Relaxed crystal structures

Mg2NbN3 (Fddd), relaxed in r2SCAN:
{"group": "Fddd", "origin": 2, "cell": {"a": 6.159, "b": 8.755, "c": 18.511}, "sites": [["Nb", "16g", 0.125, 0.125, 0.7092], ["Mg", "16g", 0.125, 0.125, 0.0437], ["Mg", "16g", 0.125, 0.125, 0.8772], ["N", "16e", 0.8606, 0.125, 0.125], ["N", "32h", 0.6316, 0.3657, 0.0381]]}
